Relaxed structures from a DFT study of the Ga vacancy at the As core of the 90° Shockley partial in GaAs (F-43m)

They can include metastable forms and reference structures, such as a clean host or a free molecule. Learned potentials proposed many of the starting structures, and made any amorphous part.

The defect in the dipole's cell (As288Ga287, charge -2, net moment 1 μB), relaxed in r2SCAN:
575
Lattice="19.6274 -19.6999 0.0151 21.968 19.6999 -0.0305 0 0 16.0337" pbc="T T T"
Ga 22.708 -15.992 0.009
As 22.616 -13.534 0.007
Ga 17.97 -12.727 0.007
As 10.978 -10.26 0.017
As 17.959 -10.261 0.006
As 24.882 -10.225 0.003
Ga 20.279 -9.438 0.006
As 20.327 -6.978 0.008
As 27.223 -6.968 0.005
Ga 29.53 -6.151 0.023
Ga 8.6 -6.115 0.015
Ga 15.703 -6.143 0.001
Ga 22.648 -6.148 0.006
As 8.508 -3.653 0.016
As 15.834 -3.684 -0.002
As 22.779 -3.69 0.006
As 29.624 -3.701 0.017
Ga 3.808 -2.863 0.012
Ga 18.197 -2.87 0.005
Ga 25.104 -2.85 -0.004
As 18.538 -0.425 0.005
Ga 1.096 0.415 0.014
As 21.147 2.868 0
As 14.359 3.002 -0.005
Ga 30.611 3.596 -0.017
Ga 23.484 3.702 -0.004
Ga 16.645 3.751 0.003
As 30.593 6.102 0.025
As 16.713 6.185 0.009
As 23.589 6.16 -0.001
Ga 32.927 6.939 -0.016
Ga 19.01 6.988 0.001
Ga 25.924 6.972 0
As 12.133 9.419 -0.008
As 19.028 9.432 0.005
As 25.952 9.438 -0.002
Ga 14.432 10.216 0.03
Ga 21.325 10.263 -0.005
Ga 28.277 10.266 0.008
As 21.283 12.717 -0.009
As 28.249 12.733 -0.008
Ga 16.689 13.467 -0.006
Ga 23.584 13.544 -0.013
As 23.475 15.999 -0.024
Ga 18.836 16.801 -0.024
As 3.446 -0.412 0.072
Ga 7.903 0.411 0.059
As 14.404 12.647 0.069
Ga 31.935 -2.865 0.217
Ga 13.893 0.619 0.266
As 32.541 -0.479 0.627
Ga 11.641 0.614 1.308
As 34.743 -0.645 1.771
Ga 12.18 -6.053 1.943
As 12.243 -3.566 1.855
Ga 24.341 0.422 1.94
Ga 39.23 0.413 1.938
As 10.966 2.935 1.898
Ga 8.7 7.022 1.949
As 16.949 -16.829 1.991
Ga 19.253 -15.995 2.005
As 19.154 -13.539 2.007
As 26.041 -13.498 1.99
Ga 14.448 -12.764 2.007
Ga 21.459 -12.716 2.008
As 14.46 -10.272 2.005
As 21.435 -10.26 2.007
As 28.308 -10.248 1.993
Ga 30.618 -9.488 2.005
Ga 9.819 -9.395 2.024
Ga 16.792 -9.441 2.013
Ga 23.738 -9.427 2.009
As 30.614 -7.066 2.011
As 16.841 -6.969 2.019
As 23.776 -6.977 2.009
As 9.831 -6.897 2.014
Ga 19.18 -6.155 2.014
Ga 26.085 -6.161 2.004
As 5.026 -3.665 2.024
As 19.313 -3.694 2.021
As 26.187 -3.71 2.001
Ga 35.117 -3.048 2.018
Ga 21.655 -2.859 2.006
Ga 28.497 -2.91 2.003
Ga 14.686 -2.812 1.982
As 28.818 -0.463 1.956
As 21.979 -0.412 1.993
Ga 17.503 0.414 2.035
As 4.23 2.878 1.997
As 17.719 2.869 2.008
As 24.64 2.872 1.994
Ga 34.106 3.525 1.981
Ga 20.027 3.695 2.007
Ga 27.022 3.662 1.992
Ga 6.483 3.762 1.961
Ga 13.211 3.824 1.973
As 34.088 6.049 1.982
As 20.134 6.149 2.006
As 27.092 6.138 2.001
As 13.268 6.242 2.006
Ga 29.443 6.941 2.03
Ga 15.576 6.987 2.014
Ga 22.445 6.983 2.004
As 15.582 9.419 2.029
As 22.477 9.442 2.002
As 29.463 9.436 2.012
Ga 17.876 10.238 2.011
Ga 24.793 10.27 2
As 17.835 12.679 2.009
As 24.764 12.733 1.994
Ga 20.115 13.525 1.995
Ga 27.081 13.572 1.999
As 20.005 15.976 1.979
Ga 22.279 16.817 1.976
As 21.94 19.272 1.971
Ga 32.9 -6.273 2.114
Ga 7.346 -2.791 2.061
As 15.206 -0.398 2.065
Ga 4.639 0.43 2.06
As 31.678 2.746 2.096
As 32.855 -3.855 2.228
As 7.027 -0.336 2.201
Ga 31.128 0.297 2.419
As 11.755 -0.358 3.642
Ga 11.187 -2.752 3.914
As 38.083 -0.435 3.917
Ga 27.675 0.401 3.907
Ga 35.69 0.389 3.858
Ga 9.854 3.811 3.928
As 9.843 6.24 3.946
As 20.422 -16.824 4.009
Ga 22.712 -15.992 4.016
As 15.663 -13.553 4.008
As 22.609 -13.541 4.013
Ga 17.982 -12.726 4.011
Ga 24.9 -12.715 4.009
As 10.981 -10.269 4.022
As 17.966 -10.263 4.012
As 24.864 -10.27 4.011
Ga 27.161 -9.466 4.002
Ga 13.301 -9.396 4.002
Ga 20.285 -9.442 4.012
As 20.331 -6.983 4.013
As 27.166 -7.036 4.01
As 13.325 -6.901 3.983
Ga 29.477 -6.313 4.015
Ga 22.647 -6.151 4.011
Ga 15.682 -6.113 4.021
Ga 8.675 -6.004 4.025
As 29.468 -3.903 4.007
As 36.247 -3.785 4.039
As 22.773 -3.697 4.008
As 15.783 -3.644 4.032
As 8.7 -3.492 4.029
Ga 3.783 -2.873 4.014
Ga 18.169 -2.852 4.022
Ga 25.095 -2.871 4.002
As 3.436 -0.418 4.011
As 25.363 -0.42 3.983
Ga 1.109 0.42 3.982
Ga 20.881 0.417 4.029
As 28.156 2.83 4.025
As 35.397 2.839 3.977
As 14.286 2.876 3.962
As 21.159 2.868 4.009
As 7.569 3.002 3.99
Ga 16.585 3.686 4.006
Ga 23.496 3.698 4
Ga 37.726 3.681 3.966
As 16.683 6.139 4.016
As 23.601 6.162 4.004
Ga 32.94 6.928 3.995
Ga 12.136 7.027 4.007
Ga 18.987 6.957 4.008
Ga 25.936 6.983 4.001
As 19.016 9.407 4.009
As 12.129 9.451 4.014
As 25.974 9.457 4
Ga 14.442 10.203 4.041
Ga 21.313 10.249 4.005
Ga 28.305 10.302 4.006
As 21.275 12.704 3.998
As 28.308 12.79 3.997
Ga 16.695 13.473 4.025
Ga 23.574 13.534 3.994
As 23.458 15.989 3.983
Ga 18.852 16.815 3.98
As 18.526 -0.408 4.079
Ga 14.056 0.405 4.053
Ga 30.59 3.591 4.101
As 30.596 6.09 4.063
As 14.424 12.626 4.079
Ga 31.687 -3.032 4.242
Ga 8.062 0.615 4.28
As 31.155 -0.638 4.783
Ga 10.309 0.608 5.333
As 28.857 -0.614 5.791
As 34.789 -0.486 5.924
Ga 39.249 0.414 5.921
As 10.939 2.93 5.91
As 16.945 -16.83 6.01
Ga 19.252 -16.001 6.016
As 19.15 -13.543 6.02
As 26.038 -13.498 6.027
Ga 14.497 -12.715 6.015
Ga 21.457 -12.723 6.02
As 21.429 -10.266 6.02
As 28.309 -10.252 6.007
As 14.481 -10.24 6.004
Ga 30.612 -9.469 6.036
Ga 9.82 -9.401 6.027
Ga 16.811 -9.429 6.015
Ga 23.731 -9.439 6.014
As 16.856 -6.966 6.011
As 23.761 -6.99 6.018
As 30.608 -7.044 6.046
As 9.83 -6.903 6.026
Ga 19.191 -6.153 6.016
Ga 26.068 -6.194 6.018
Ga 12.177 -6.056 6.007
As 26.139 -3.751 6.021
As 5.001 -3.691 6.01
As 19.325 -3.697 6.014
As 12.231 -3.564 6.005
Ga 28.443 -3.018 6.001
Ga 21.667 -2.865 6.016
Ga 35.083 -2.949 6.018
Ga 7.309 -2.811 6.012
As 21.999 -0.418 6.026
Ga 4.465 0.423 6.045
Ga 24.328 0.433 6.012
As 4.223 2.884 6.01
As 17.697 2.864 6.015
As 24.629 2.881 6.014
Ga 13.231 3.722 5.975
Ga 20.019 3.683 6.009
Ga 26.995 3.689 6.006
Ga 34.232 3.667 6.028
Ga 6.488 3.763 6.019
As 20.127 6.141 6.011
As 34.147 6.14 6.006
As 13.256 6.17 5.996
As 27.083 6.157 6.014
Ga 8.704 7.012 5.968
Ga 15.557 6.962 6.022
Ga 22.44 6.973 6.006
Ga 29.432 6.965 6.041
As 15.577 9.401 6.042
As 22.474 9.432 6.006
As 29.458 9.45 6.017
Ga 17.875 10.215 6.015
Ga 24.789 10.258 6.002
As 17.848 12.656 6.013
As 24.755 12.719 5.996
Ga 20.121 13.527 6.002
Ga 27.068 13.553 5.992
As 20.013 15.983 5.988
Ga 22.289 16.825 5.988
As 21.979 19.284 5.963
Ga 32.908 -6.282 6.098
Ga 14.645 -2.784 6.059
As 6.753 -0.398 6.093
Ga 17.332 0.419 6.076
As 31.905 2.812 6.143
As 32.869 -3.856 6.181
As 14.935 -0.333 6.2
Ga 32.557 0.422 6.473
As 10.192 -0.385 7.646
Ga 10.821 -2.776 7.913
Ga 27.938 0.411 7.943
Ga 35.925 0.376 7.89
Ga 9.868 3.78 7.93
As 20.419 -16.824 8.025
Ga 22.708 -15.993 8.027
As 15.669 -13.54 8.026
As 22.616 -13.535 8.025
Ga 17.986 -12.716 8.028
Ga 24.898 -12.672 8.019
As 10.981 -10.258 8.036
As 17.966 -10.252 8.025
As 24.879 -10.23 8.021
Ga 13.312 -9.422 8.015
Ga 20.285 -9.434 8.025
Ga 27.184 -9.424 8.012
As 20.329 -6.974 8.027
As 27.211 -6.98 8.024
As 13.356 -6.943 7.991
Ga 29.518 -6.179 8.046
Ga 8.599 -6.115 8.03
Ga 15.705 -6.142 8.019
Ga 22.649 -6.148 8.026
As 36.235 -3.803 8.003
As 8.507 -3.654 8.032
As 15.836 -3.683 8.015
As 22.778 -3.69 8.026
As 29.577 -3.728 8.048
Ga 3.812 -2.862 8.028
Ga 18.199 -2.87 8.023
Ga 25.104 -2.857 8.026
As 18.54 -0.425 8.023
As 25.527 -0.418 7.959
As 38.231 -0.442 7.959
Ga 1.103 0.418 8.033
Ga 20.868 0.418 8.011
As 35.43 2.815 8.025
As 7.622 2.889 8
As 21.146 2.867 8.017
As 28.195 2.858 7.992
As 14.358 3.002 8.012
Ga 23.482 3.703 8.015
Ga 37.736 3.696 8.005
Ga 16.644 3.751 8.02
As 30.601 6.1 8.041
As 9.838 6.213 7.967
As 16.712 6.185 8.026
As 23.586 6.16 8.015
Ga 32.939 6.943 8.019
Ga 12.137 6.991 7.999
Ga 19.011 6.984 8.017
Ga 25.919 6.975 8.017
As 12.133 9.421 8.012
As 19.031 9.428 8.02
As 25.95 9.44 8.011
Ga 14.434 10.212 8.048
Ga 21.326 10.261 8.011
Ga 28.275 10.271 8.017
As 21.287 12.715 8.006
As 28.248 12.737 8.004
Ga 16.694 13.461 8.008
Ga 23.587 13.543 8.002
As 23.479 15.999 7.992
Ga 18.851 16.794 7.995
As 3.451 -0.411 8.089
Ga 7.901 0.411 8.076
Ga 30.61 3.602 8.115
As 14.408 12.646 8.093
Ga 31.898 -3.001 8.252
Ga 13.893 0.619 8.284
As 32.441 -0.611 8.762
Ga 11.641 0.614 9.323
As 34.737 -0.625 9.771
As 12.243 -3.564 9.871
As 10.966 2.935 9.915
As 16.962 -16.825 10.033
Ga 19.262 -15.991 10.033
As 19.158 -13.536 10.03
As 26.041 -13.497 10.008
Ga 14.453 -12.759 10.034
Ga 21.462 -12.714 10.028
As 14.463 -10.268 10.026
As 21.438 -10.258 10.027
As 28.309 -10.246 10.013
Ga 30.618 -9.485 10.027
Ga 9.819 -9.39 10.043
Ga 16.794 -9.438 10.032
Ga 23.741 -9.425 10.028
As 30.613 -7.06 10.039
As 16.843 -6.967 10.038
As 23.779 -6.974 10.029
As 9.831 -6.893 10.03
Ga 19.181 -6.153 10.033
Ga 26.087 -6.158 10.028
Ga 12.18 -6.051 9.961
As 5.026 -3.665 10.041
As 19.315 -3.692 10.039
As 26.193 -3.706 10.028
Ga 35.108 -3.045 10.023
Ga 21.658 -2.858 10.029
Ga 14.687 -2.81 9.999
As 28.853 -0.462 10.007
As 21.987 -0.411 10.011
Ga 24.353 0.424 9.97
Ga 39.26 0.42 9.991
As 4.23 2.878 10.016
As 17.719 2.869 10.024
As 24.642 2.874 10.007
Ga 34.119 3.534 10.044
Ga 20.027 3.695 10.024
Ga 27.021 3.667 10.026
Ga 6.483 3.763 9.979
Ga 13.21 3.824 9.99
As 20.133 6.149 10.023
As 27.09 6.144 10.012
As 34.094 6.055 10.016
As 13.269 6.242 10.023
Ga 8.7 7.023 9.968
Ga 15.577 6.987 10.031
Ga 22.444 6.983 10.021
Ga 29.435 6.964 10.04
As 15.583 9.42 10.048
As 22.477 9.442 10.018
As 29.459 9.451 10.017
Ga 17.877 10.234 10.024
Ga 24.793 10.271 10.016
As 17.84 12.674 10.02
As 24.765 12.733 10.01
Ga 20.12 13.521 10.011
Ga 27.081 13.573 10.014
As 20.012 15.972 9.998
Ga 22.286 16.815 9.994
As 21.959 19.271 9.996
Ga 32.902 -6.277 10.141
Ga 28.504 -2.906 10.064
Ga 7.346 -2.791 10.078
As 15.208 -0.398 10.081
Ga 4.641 0.43 10.079
Ga 17.504 0.413 10.052
As 7.028 -0.336 10.219
As 31.691 2.764 10.172
As 32.855 -3.858 10.286
Ga 31.128 0.335 10.622
As 11.757 -0.357 11.658
Ga 11.187 -2.75 11.931
As 38.069 -0.445 11.928
Ga 9.854 3.81 11.945
As 20.427 -16.823 12.034
Ga 22.717 -15.989 12.037
As 15.654 -13.564 12.033
As 22.613 -13.537 12.032
Ga 17.973 -12.732 12.032
Ga 24.904 -12.708 12.027
As 10.981 -10.26 12.039
As 17.964 -10.267 12.031
As 24.872 -10.261 12.029
Ga 13.3 -9.392 12.022
Ga 20.283 -9.443 12.031
Ga 27.17 -9.449 12.022
As 20.333 -6.984 12.031
As 27.185 -7.014 12.031
As 13.326 -6.898 12
Ga 29.495 -6.266 12.044
Ga 15.682 -6.112 12.039
Ga 22.65 -6.148 12.031
Ga 8.675 -6.002 12.042
As 29.531 -3.851 12.047
As 36.249 -3.794 12.04
As 22.78 -3.694 12.029
As 15.783 -3.643 12.049
As 8.7 -3.49 12.046
Ga 3.784 -2.875 12.033
Ga 18.168 -2.851 12.039
Ga 25.103 -2.864 12.031
As 3.442 -0.419 12.032
As 25.391 -0.414 12.005
Ga 35.645 0.332 11.998
Ga 1.117 0.421 12.011
Ga 20.883 0.417 12.046
Ga 27.713 0.41 11.972
As 28.168 2.85 12.036
As 35.375 2.801 12.031
As 14.287 2.876 11.978
As 21.159 2.869 12.024
As 7.568 3.002 12.007
Ga 16.585 3.686 12.023
Ga 23.496 3.698 12.017
Ga 37.696 3.666 12
As 16.684 6.139 12.033
As 9.844 6.24 11.964
As 23.603 6.162 12.019
Ga 32.931 6.938 12.027
Ga 12.136 7.027 12.025
Ga 18.987 6.959 12.026
Ga 25.937 6.985 12.019
As 19.016 9.409 12.026
As 12.13 9.452 12.032
As 25.973 9.459 12.016
Ga 21.314 10.249 12.022
Ga 28.304 10.305 12.022
As 21.275 12.703 12.017
As 28.307 12.792 12.013
Ga 16.695 13.475 12.03
Ga 23.574 13.532 12.012
As 23.458 15.987 12.002
Ga 18.85 16.811 11.994
As 18.527 -0.407 12.095
Ga 14.057 0.404 12.068
As 30.58 6.142 12.058
Ga 14.441 10.207 12.06
As 14.423 12.629 12.105
Ga 30.604 3.663 12.2
Ga 31.725 -2.861 12.287
Ga 8.063 0.614 12.298
As 31.463 -0.451 12.991
Ga 10.309 0.607 13.346
As 28.974 -0.557 13.816
As 34.524 -0.554 13.921
Ga 39.229 0.399 13.941
As 10.94 2.929 13.927
As 16.936 -16.84 14.029
Ga 19.242 -16.005 14.035
As 19.147 -13.546 14.037
As 26.04 -13.496 14.044
Ga 14.455 -12.743 14.032
Ga 21.454 -12.722 14.037
As 14.469 -10.258 14.021
As 21.431 -10.264 14.037
As 28.311 -10.248 14.024
Ga 9.819 -9.395 14.044
Ga 16.799 -9.439 14.032
Ga 23.734 -9.431 14.031
As 16.852 -6.973 14.028
As 23.772 -6.982 14.035
As 9.83 -6.899 14.043
Ga 19.187 -6.157 14.033
Ga 26.081 -6.171 14.036
Ga 12.176 -6.054 14.024
As 5.001 -3.693 14.03
As 19.323 -3.699 14.03
As 26.175 -3.728 14.038
As 12.231 -3.562 14.021
Ga 21.664 -2.865 14.033
Ga 28.479 -2.943 14.021
Ga 35.112 -2.907 14.018
Ga 7.309 -2.811 14.03
As 21.999 -0.419 14.04
Ga 24.33 0.43 14.026
As 4.226 2.884 14.028
As 17.699 2.865 14.032
As 24.626 2.88 14.028
Ga 34.052 3.569 14.034
Ga 13.232 3.722 13.991
Ga 20.021 3.684 14.025
Ga 26.992 3.688 14.017
Ga 6.49 3.765 14.036
As 20.129 6.143 14.029
As 34.111 6.084 14.02
As 13.257 6.169 14.013
As 27.084 6.158 14.029
Ga 8.705 7.015 13.985
Ga 15.558 6.964 14.038
Ga 22.443 6.973 14.023
As 22.474 9.432 14.024
As 29.455 9.46 14.036
Ga 17.873 10.221 14.031
Ga 24.79 10.257 14.021
As 17.842 12.66 14.029
As 24.754 12.718 14.015
Ga 20.116 13.527 14.019
Ga 27.069 13.55 14.012
As 20.006 15.98 14.006
Ga 22.282 16.824 14.005
As 21.969 19.282 13.979
Ga 30.612 -9.463 14.052
As 30.613 -7.038 14.063
Ga 32.902 -6.246 14.117
Ga 14.644 -2.783 14.075
As 6.754 -0.398 14.111
Ga 4.467 0.423 14.067
Ga 17.333 0.42 14.092
As 31.762 2.625 14.094
Ga 29.431 6.978 14.06
As 15.576 9.402 14.059
As 32.887 -3.835 14.196
As 14.935 -0.332 14.215
As 10.195 -0.384 15.662
Ga 35.802 0.314 15.812
Ga 10.822 -2.776 15.931
Ga 27.941 0.409 15.894
Ga 9.869 3.779 15.945
As 20.419 -16.826 16.039
As 15.651 -13.558 16.035
Ga 24.899 -12.669 16.036
Ga 13.307 -9.424 16.028
Ga 27.188 -9.414 16.027
As 13.355 -6.945 16.007
As 36.228 -3.808 16.019
As 25.524 -0.413 15.975
As 38.165 -0.446 15.953
Ga 20.866 0.418 16.023
As 35.374 2.776 15.997
As 7.624 2.888 16.017
As 28.183 2.858 16.004
Ga 37.678 3.67 16.003
As 9.838 6.212 15.983
Ga 12.137 6.99 16.014
